Relaxed point defects in PtAlSi (F-43m)

Each is one defect in a periodic cell, named by the atoms that it adds and removes. Nearby atoms may have rearranged, and its site needn't be the most stable one. Unless it was free, the lattice is the bulk crystal's, which may come from another functional.

One interstitial H atom (Al16HPt16Si16), relaxed in r2SCAN with the lattice free:
49
Lattice="5.7546 -5.825 -5.8289 5.7547 5.8289 5.825 5.751 -5.8321 5.8321" pbc="T T T"
Pt 8.617 -5.83 -2.91
Al 4.314 -4.365 -1.468
Si 7.189 -4.361 -1.453
Pt 8.647 -8.759 -0.011
Pt 8.647 -2.896 -0.015
Pt 0.095 -0.014 0.006
Si 10.085 -10.203 1.447
Al 10.068 -7.285 1.445
Al 7.188 -4.356 1.41
Si 10.069 -4.364 1.443
Al 4.298 -1.446 1.438
Si 7.193 -1.441 1.432
Al 10.089 -1.446 1.437
Al 12.964 -10.128 1.53
Al 12.945 -4.387 1.459
Si 12.964 -1.531 1.523
Pt 11.496 -8.715 2.93
Pt 8.612 -5.823 2.876
Pt 5.743 -2.893 2.884
Pt 11.494 -2.93 2.922
Pt 8.647 0.007 2.887
Si 7.243 -4.261 4.253
Al 7.188 -1.419 4.348
Si 10.044 -7.279 4.366
Al 12.947 -7.269 4.375
Al 4.348 -4.382 4.374
Al 10.052 -4.376 4.367
Si 12.945 -4.379 4.37
Si 4.313 -1.458 4.365
Si 10.069 -1.452 4.356
Al 12.946 -1.467 4.378
Si 7.189 1.444 4.352
Al 4.314 1.459 4.357
H 7.437 -5.634 5.625
Pt 11.484 -5.827 5.819
Pt 8.612 -2.884 5.815
Pt 5.746 0.003 5.82
Pt 11.501 0.001 5.813
Pt 8.617 2.902 5.822
Si 10.044 -4.374 7.271
Al 12.947 -4.383 7.26
Al 10.068 -1.453 7.277
Si 12.943 -1.464 7.255
Si 7.188 -1.438 7.284
Si 10.068 1.456 7.275
Pt 11.496 -2.939 8.707
Pt 8.647 0.003 8.75
Al 12.964 -1.539 10.119
Si 10.085 -1.455 10.195
